Relaxed crystal structures

Th2Ga (I4/mcm), relaxed in r2SCAN+rVV10:
{"group": "I4/mcm", "cell": {"a": 7.514, "c": 5.81}, "sites": [["Th", "8h", 0.1584, 0.6584, 0], ["Ga", "4a", 0, 0, 0.25]]}

Ni2B (I4/mcm), relaxed in r2SCAN+rVV10:
{"group": "I4/mcm", "cell": {"a": 4.917, "c": 4.201}, "sites": [["Ni", "8h", 0.1687, 0.6687, 0], ["B", "4a", 0, 0, 0.25]]}

Ta2Be (I4/mcm), relaxed in r2SCAN+rVV10:
{"group": "I4/mcm", "cell": {"a": 5.996, "c": 4.886}, "sites": [["Ta", "8h", 0.16, 0.66, 0], ["Be", "4a", 0, 0, 0.25]]}

Th2Pd (I4/mcm), relaxed in r2SCAN+rVV10:
{"group": "I4/mcm", "cell": {"a": 7.303, "c": 5.893}, "sites": [["Th", "8h", 0.1623, 0.6623, 0], ["Pd", "4a", 0, 0, 0.25]]}

Ta2Co (I4/mcm), relaxed in r2SCAN+rVV10:
{"group": "I4/mcm", "cell": {"a": 6.063, "c": 4.951}, "sites": [["Ta", "8h", 0.1613, 0.6613, 0], ["Co", "4a", 0, 0, 0.25]]}

Th2Au (I4/mcm), relaxed in r2SCAN+rVV10:
{"group": "I4/mcm", "cell": {"a": 7.45, "c": 5.945}, "sites": [["Th", "8h", 0.1574, 0.6574, 0], ["Au", "4a", 0, 0, 0.25]]}

Hf2Ga (I4/mcm), relaxed in r2SCAN+rVV10:
{"group": "I4/mcm", "cell": {"a": 6.655, "c": 5.249}, "sites": [["Hf", "8h", 0.1541, 0.6541, 0], ["Ga", "4a", 0, 0, 0.25]]}

AgIn2 (I4/mcm), relaxed in r2SCAN+rVV10:
{"group": "I4/mcm", "cell": {"a": 6.847, "c": 5.617}, "sites": [["Ag", "4a", 0, 0, 0.25], ["In", "8h", 0.1548, 0.6548, 0]]}

Hf2Si (I4/mcm), relaxed in r2SCAN+rVV10:
{"group": "I4/mcm", "cell": {"a": 6.539, "c": 5.158}, "sites": [["Hf", "8h", 0.1567, 0.6567, 0], ["Si", "4a", 0, 0, 0.25]]}
